Relaxed structures: AuOs on amorphous SiO2

The learned potential PET-MAD made the oxide and the electrode by melting and quenching. DFT then relaxed the atoms toward forces of 0.1 eV/Å.

A periodic stack of oxide and electrode (Au39O68Os39Si34), relaxed in r2SCAN:
180
Lattice="10.5 0 0 0 10.5 0 0 0 25.419" pbc="T T T"
Si 6.513 5.169 0.314
Si 3.762 6.281 0.426
O 8.893 2.926 0.472
O 2.931 4.921 0.798
Si 3.971 0.57 0.918
O 5.278 6.012 0.863
Si 0.278 7.434 0.9
O 9.157 7.569 0.927
O 5.311 10.122 0.879
O 7.907 10.275 0.945
O 0.587 5.849 1.004
O 0.853 3.165 1.238
O 3.295 7.583 1.228
O 2.682 10.157 1.24
O 7.687 5.297 1.426
Si 1.512 4.641 1.526
Si 9.867 2.667 1.738
Si 8.333 6.663 1.988
Si 2.574 8.764 2.038
O 4.068 1.719 2.065
O 1.008 8.306 2.079
O 9.728 1.106 2.258
Si 8.234 0.406 2.397
O 7.284 1.689 2.635
O 7.151 7.532 2.651
O 9.402 3.655 2.927
O 1.615 4.665 3.144
O 9.483 6.384 3.08
O 5.573 3.539 3.389
O 3.355 9.079 3.445
Si 4.391 2.36 3.531
O 7.891 9.841 3.592
O 3.372 6.576 3.838
Si 6.691 2.436 3.939
Si 7.246 8.384 4.023
O 3.016 2.755 4.287
Si 4.067 7.983 4.426
O 5.443 1.46 4.468
Si 9.379 3.672 4.542
Si 1.81 3.812 4.51
O 5.673 8.292 4.561
Si 9.606 6.621 4.664
O 7.96 2.881 4.877
O 0.387 3.098 4.926
O 0.669 7.019 4.972
O 8.39 7.684 4.998
Si 2.245 6.545 5.089
O 9.278 5.131 5.246
O 2.198 4.985 5.593
O 3.157 7.742 5.824
Au 1.865 0.09 6.875
Au 6.761 0.201 7.337
Au 9.483 0.131 7.373
Au 6.694 8.005 7.742
Au 4.299 9.58 7.733
Au 8.018 2.695 7.78
Au 0.562 2.302 7.864
Au 7.328 5.352 8.021
Au 5.17 3.802 8.104
Au 0.684 8.581 8.092
Au 2.446 4.361 8.257
Au 3.491 1.67 8.382
Au 10.117 4.715 8.476
Au 4.478 6.467 8.621
Au 9.094 7.155 8.979
Au 6.108 1.679 9.633
Au 1.476 6.518 9.681
Au 8.049 9.666 9.718
Au 1.083 0.458 9.88
Au 2.9 8.91 10.105
Au 8.956 1.718 10.205
Au 5.602 8.467 10.316
Os 0.854 3.089 10.591
Os 3.615 3.559 10.606
Au 6.189 4.821 10.713
Os 3.712 0.951 11.022
Au 8.852 4.484 10.995
Au 0.012 8.515 11.037
Os 3.924 6.533 11.279
Au 7.823 7.214 11.476
Os 6.051 0.07 11.862
Os 1.938 4.988 11.895
Os 5.448 2.518 12.193
Os 8.557 9.816 12.361
Os 2.014 10.187 12.418
Os 0.03 1.11 12.51
Os 7.88 1.803 12.73
Os 2.334 2.464 12.693
Os 2.08 7.53 12.706
Os 4.304 4.716 12.883
Au 9.98 6.322 12.912
Os 4.377 8.675 12.904
Os 10.49 3.613 13.032
Os 5.98 6.661 13.327
Os 7.317 4.366 13.381
Os 4.206 0.736 13.602
Os 10.476 8.938 14.001
Os 8.006 7.967 14.182
Os 6.741 10.309 14.216
Os 2.031 4.567 14.385
Os 6.241 2.368 14.648
Os 9.118 0.463 14.663
Os 3.727 6.853 14.697
Os 2.472 9.102 14.708
Os 0.896 2.131 14.909
Os 8.87 3.026 14.924
Os 3.733 2.846 15.014
Os 5.49 4.846 15.12
Os 1.141 6.829 15.073
Os 4.867 9.252 15.473
Os 6.25 7.224 15.749
Os 7.984 5.184 15.881
Os 0.013 4.656 16.023
Os 0.788 10.415 16.044
Os 3.176 0.687 16.114
Os 9.415 7.107 16.126
Au 7.813 9.353 16.691
Au 3.024 5.211 16.878
Au 5.819 0.754 17.034
Au 9.267 1.335 17.255
Au 7.179 3.095 17.336
Au 1.372 2.739 17.481
Au 2.555 8.776 17.524
Au 4.256 2.881 17.666
Au 5.674 5.42 17.757
Au 10.209 8.979 17.937
Au 0.878 6.47 17.975
Au 5.271 8.441 18.033
O 7.405 10.28 19.666
O 9.304 1.597 19.973
O 1.704 1.895 20.081
O 6.57 7.295 20.125
O 6.901 2.443 20.448
O 4.333 2.583 20.365
Si 6.878 8.89 20.438
Si 7.833 1.12 20.537
O 1.325 5.788 20.581
Si 0.183 1.966 20.733
O 5.694 4.838 20.856
Si 2.965 2.177 21.124
Si 5.645 3.226 21.103
O 0.018 3.496 21.314
Si 6.397 6.22 21.381
O 8.058 8.694 21.632
O 5.854 9.573 21.572
Si 1.243 4.507 21.667
O 0.304 0.808 21.829
O 3.08 7.365 21.819
O 2.516 3.537 21.899
Si 1.572 6.833 21.857
O 7.833 5.73 21.971
O 7.818 0.705 22.133
O 3.282 0.967 22.146
O 0.626 8.09 22.204
O 5.523 7.025 22.496
Si 7.199 9.741 22.561
O 5.464 2.93 22.705
O 1.273 5.581 22.909
Si 4.111 7.627 23.041
Si 0.212 0.587 23.405
O 7.862 2.997 23.477
Si 8.431 5.849 23.479
O 3.919 9.199 23.499
Si 3.194 0.165 23.557
O 9.108 7.272 23.635
Si 10.306 8.304 23.6
O 9.726 9.83 23.705
O 1.628 0.039 23.918
O 10.323 2.04 23.995
Si 6.375 2.732 24.031
O 9.523 4.719 23.959
O 6.897 9.39 24.104
Si 9.213 3.168 24.326
O 3.7 6.663 24.276
O 7.13 5.846 24.417
O 6.42 1.28 24.675
O 3.776 1.071 24.792
O 0.762 8.001 24.878
O 5.999 3.708 25.27
Si 6.634 10.365 25.384

A periodic stack of oxide and electrode (Au39O68Os39Si34), relaxed in r2SCAN:
180
Lattice="10.5 0 0 0 10.5 0 0 0 27.2557" pbc="T T T"
O 6.431 7.062 0.045
O 4.924 4.872 0.272
Si 3.117 8.002 0.426
Si 4.793 3.33 0.737
O 8.96 3.512 0.793
O 6.305 2.777 0.89
Si 10.355 4.359 0.893
Si 5.461 6.215 1.003
O 1.188 3.466 1.14
O 6.884 9.47 1.159
O 4.189 7.163 1.305
O 2.5 9.135 1.381
Si 7.759 2.774 1.61
O 8.188 1.236 1.786
O 2.083 1.177 1.93
O 3.795 3.264 2.023
Si 2.24 2.765 2.151
O 10.169 5.356 2.15
O 6.323 5.78 2.307
Si 7.712 10.277 2.283
O 9.021 9.41 2.616
Si 2.28 10.203 2.554
O 7.503 3.504 3.044
O 1.006 9.74 3.411
Si 7.018 4.972 3.53
O 3.526 10.293 3.591
O 6.778 10.466 3.582
O 1.863 3.173 3.663
Si 9.936 5.886 3.654
O 10.328 7.432 3.695
Si 10.118 9.007 3.721
O 8.365 5.708 4.068
O 4.547 7.153 4.242
O 10.241 1.48 4.747
O 5.853 4.843 4.678
O 0.483 5.174 4.666
Si 1.73 4.187 4.906
O 3.16 4.944 5.131
Si 4.562 5.735 5.094
Si 3.621 0.045 5.192
O 9.599 9.444 5.194
Si 6.498 10.45 5.17
O 5.089 0.726 5.461
Si 4.851 8.046 5.606
O 6.239 8.884 5.605
O 2.353 0.885 5.7
Si 9.393 0.448 5.753
O 7.785 0.632 5.915
Si 0.944 1.656 5.898
O 3.654 9.084 5.926
O 1.336 3.207 6.149
O 4.847 6.632 6.493
O 10.459 0.846 6.976
Au 6.883 3.447 7.66
Au 9.288 4.788 8.153
Au 4.294 2.727 8.383
Au 1.381 5.96 8.437
Au 4.193 5.977 8.663
Au 9.019 2.287 9.089
Au 9.254 9.959 9.08
Au 1.665 3.269 9.168
Au 9.251 7.264 9.236
Au 1.191 8.485 9.522
Au 5.691 0.344 9.568
Au 6.838 5.708 9.749
Os 6.387 2.892 10.207
Au 7.155 8.623 10.408
Os 10.469 5.118 10.632
Au 3.502 9.358 10.634
Os 4.11 4.247 10.687
Au 3.078 1.56 10.845
Os 2.514 6.377 10.957
Os 4.968 7.088 11.107
Au 0.693 0.002 11.296
Au 8.295 0.752 11.313
Os 0.01 2.588 11.414
Os 8.374 3.816 11.427
Os 8.611 6.441 11.948
Os 1.919 4.003 11.98
Os 5.708 1.347 12.127
Os 6.04 4.234 12.299
Os 0.714 7.384 12.25
Os 5.608 9.233 12.591
Au 9.06 9.064 12.719
Os 3.922 5.527 12.961
Os 3.353 8.041 13.043
Os 3.986 2.857 13.198
Os 0.023 5.234 13.243
Os 6.314 6.711 13.199
Os 3.597 0.184 13.4
Os 8.916 2.307 13.471
Au 1.233 1.697 13.704
Os 1.206 9.367 13.844
Os 7.187 0.327 13.935
Os 8.104 4.776 13.9
Os 6.427 2.765 14.243
Os 2.154 4.305 14.486
Os 1.685 6.848 14.583
Os 8.909 7.102 14.585
Au 9.644 0.127 15.001
Os 6.54 8.499 15.044
Os 4.437 6.878 15.13
Au 10.241 3.676 15.447
Os 4.598 4.262 15.371
Os 3.159 9.064 15.434
Os 5.129 0.216 15.534
Os 3.394 1.956 15.459
Os 6.801 6.04 15.743
Os 8.076 2.217 16.06
Os 0.288 8.312 16.067
Au 1.38 0.592 16.399
Os 7.369 10.437 16.573
Os 5.609 2.36 16.792
Os 8.383 8.151 16.838
Au 2.075 3.786 17.139
Au 9.832 5.83 17.119
Au 2.02 6.503 17.435
Au 5.185 8.53 17.375
Au 7.57 4.279 17.723
Au 4.93 5.602 17.687
Au 10.222 2.39 17.95
Au 9.845 10.092 18.092
Au 2.124 9.17 18.204
Au 2.593 1.559 18.665
Au 7.645 1.703 18.817
Au 7.259 6.773 18.787
Au 7.27 9.497 19.157
Au 5.051 2.355 19.397
Au 3.27 4.529 19.505
Au 3.791 7.339 19.535
Au 4.415 10.1 19.506
O 10.214 7.25 20.149
O 0.51 1.833 20.822
O 0.032 4.6 20.928
O 1.271 9.6 21.205
Si 10.041 6.088 21.333
Si 0.22 8.329 21.31
Si 10.381 3.129 21.613
Si 1.141 0.648 21.784
O 8.823 2.817 21.814
O 9.331 8.988 21.839
O 8.543 5.955 21.975
O 0.5 7.031 22.335
O 2.454 1.399 22.415
O 6.255 2.665 22.412
O 7.889 0.43 22.618
O 3.366 6.75 22.576
O 6.186 7.093 22.648
Si 7.742 2.019 22.69
O 0.047 0.492 22.99
O 0.669 3.22 23.042
O 3.095 4.118 23.006
Si 9.206 10.083 23.007
Si 7.481 6.245 23.168
Si 2.208 2.772 23.303
Si 4.739 7.238 23.369
Si 3.094 5.576 23.737
O 6.839 4.912 23.796
Si 6.389 3.391 23.907
O 4.602 8.743 23.92
O 7.737 2.514 24.269
O 8.213 6.998 24.39
O 4.47 6.069 24.526
O 9.132 9.44 24.463
O 2.57 2.356 24.82
O 5.118 3.095 24.819
O 1.877 5.621 24.801
O 4.432 0.518 25.152
Si 9.147 8.02 25.215
Si 4.038 2.045 25.418
O 0.131 7.442 25.381
Si 4.758 9.461 25.357
O 6.274 9.287 25.882
Si 1.044 6.288 26.03
O 3.769 8.76 26.417
O 8.574 8.318 26.697
O 0.113 5.184 26.776
O 4.003 2.361 26.983
O 2.007 6.962 27.141
Si 7.033 8.544 27.1

A periodic stack of oxide and electrode (Au39O68Os39Si34), relaxed in r2SCAN:
180
Lattice="10.5 0 0 0 10.5 0 0 0 28.1221" pbc="T T T"
O 7.996 8.728 0.698
Si 9.376 7.882 0.792
Si 6.523 9.315 0.942
O 3.009 0.64 1.03
Si 5.658 1.757 1.479
O 10.362 8.95 1.461
O 6.441 0.342 1.574
O 9.599 6.524 1.679
O 5.924 8.203 1.928
O 6.295 3.209 1.977
O 0.777 0.681 2.136
O 1.769 6.4 2.211
O 3.988 4.794 2.272
Si 2.343 1.024 2.482
O 4.39 2.035 2.568
Si 10.323 10.02 2.644
Si 0.243 6.012 2.725
Si 4.922 3.596 2.847
O 0.196 4.408 2.95
Si 3.136 5.998 3.006
O 8.866 0.113 3.127
O 1.961 2.475 3.181
O 4.152 7.197 3.376
Si 5.657 7.788 3.434
O 2.929 10.456 3.58
Si 0.636 3.146 3.874
O 0.447 9.337 3.967
O 9.761 2.322 4.14
O 6.696 6.727 4.146
O 10.398 6.682 4.158
O 5.854 9.136 4.322
O 5.137 3.902 4.396
O 2.586 5.521 4.426
Si 8.785 1.063 4.468
O 7.236 1.484 4.831
Si 3.22 10.462 5.178
O 4.349 1.156 5.306
O 1.203 3.539 5.361
Si 0.322 9.744 5.524
O 9.522 0.226 5.68
Si 7.038 6.554 5.748
Si 5.904 1.372 5.824
Si 2.075 4.836 5.772
Si 10.252 6.806 5.754
O 1.735 0.006 5.907
Si 5.582 9.14 5.936
O 3.945 9.189 5.939
Si 5.097 4.14 5.999
O 8.649 6.454 6.053
O 6.183 5.297 6.308
O 0.058 8.324 6.278
O 0.942 5.859 6.427
O 3.54 4.461 6.483
O 6.353 7.842 6.514
O 5.731 2.773 6.635
O 6.186 10.48 6.629
Au 2.335 0.606 8.926
Au 8.373 6.542 9.119
Au 4.139 2.813 9.181
Au 3.505 5.647 9.239
Au 0.695 6.027 9.283
Au 5.783 7.544 9.308
Au 1.314 3.296 9.374
Au 0.496 9.168 9.45
Au 9.899 1.177 9.521
Au 9.082 3.88 9.457
Au 7.136 1.728 9.643
Au 4.945 0.036 9.931
Au 6.3 4.479 9.856
Au 3.112 8.423 9.959
Au 8.102 9.47 10.065
Os 9.868 7.578 11.178
Os 2.632 1.623 11.362
Os 2.873 4.163 11.515
Os 4.807 6.093 11.608
Os 5.191 2.444 11.707
Os 7.473 6.267 11.704
Os 1.811 6.513 11.792
Os 5.859 8.606 11.785
Os 9.957 5.117 11.942
Os 0.426 2.674 12.009
Au 8.096 3.094 12.066
Os 1.168 9.136 12.25
Os 6.963 0.448 12.278
Os 9.552 0.678 12.348
Os 4.214 0.067 12.68
Os 3.558 8.086 12.748
Os 8.223 8.49 12.873
Os 5.962 4.382 13.348
Os 3.453 2.779 13.546
Os 1.821 0.764 13.638
Os 0.148 7.08 13.639
Os 3.553 5.431 13.675
Os 1.176 4.637 13.753
Os 6.22 6.977 13.779
Os 8.337 5.504 13.944
Os 5.755 1.818 14.091
Os 6.085 9.583 14.302
Os 10.089 9.683 14.291
Os 8.076 0.638 14.602
Au 10.279 2.323 14.652
Os 2.031 8.955 14.707
Os 7.686 3.204 14.918
Os 3.903 0.026 15.21
Os 4.184 7.787 15.191
Os 8.45 7.779 15.33
Os 5.053 5.411 15.741
Os 2.206 6.163 15.658
Os 10.104 5.58 15.785
Au 4.031 2.644 16.229
Os 0.34 7.927 16.188
Au 1.55 3.66 16.411
Os 7.635 5.262 16.449
Au 1.603 0.785 16.457
Os 6.313 7.519 16.472
Au 6.303 0.099 16.775
Au 9.489 10.268 16.896
Au 9.353 3.102 17.18
Au 6.514 2.903 17.295
Au 2.647 8.32 17.584
Au 3.389 5.444 18.142
Au 0.805 6.33 18.365
Au 7.936 8.546 18.375
Au 5.985 6.007 18.666
Au 5.095 8.736 18.657
Au 2.77 0.156 18.906
Au 0.242 1.23 18.906
Au 8.724 5.982 18.852
Au 8.018 0.858 18.996
Au 2.599 2.909 19.024
Au 5.296 0.945 19.209
Au 5.14 3.63 19.599
Au 0.112 3.942 19.551
Au 7.883 3.53 19.722
O 9.368 9.018 20.672
O 1.746 8.29 21.214
O 7.34 7.508 21.542
Si 0.311 8.97 21.535
O 0.65 0.044 21.704
O 4.572 8.071 21.716
O 2.968 6.08 21.908
Si 8.503 8.55 22.015
Si 2.994 7.688 22.069
O 5.537 5.635 22.219
Si 5.894 7.229 22.259
O 1.243 2.435 22.584
O 3.531 3.763 22.84
Si 4.062 5.279 22.814
O 9.97 8.21 22.76
Si 0.759 0.957 23.007
O 7.731 9.531 23.081
Si 2.079 3.468 23.509
O 2.743 8.027 23.649
O 1.223 4.82 23.846
O 6.122 7.656 23.81
O 9.92 0.901 23.984
O 1.673 0.217 24.174
O 4.068 5.892 24.331
Si 6.999 8.883 24.401
O 2.358 2.764 24.93
Si 3.263 7.172 24.944
O 10.1 6.507 25.139
Si 0.369 0.256 25.191
O 5.972 9.857 25.196
Si 0.866 5.497 25.297
O 8.121 8.278 25.402
O 10.492 9.286 25.718
O 2.057 6.492 25.791
Si 9.627 7.9 25.855
O 4.08 8.148 25.936
O 0.535 1.415 26.33
Si 1.485 2.758 26.288
O 0.714 4.209 26.33
Si 4.85 9.513 26.338
O 3.769 0.208 26.605
O 9.727 7.492 27.409
O 2.578 2.544 27.455
O 5.663 9.29 27.714
Si 3.567 1.307 27.79
O 5.054 1.895 28.111
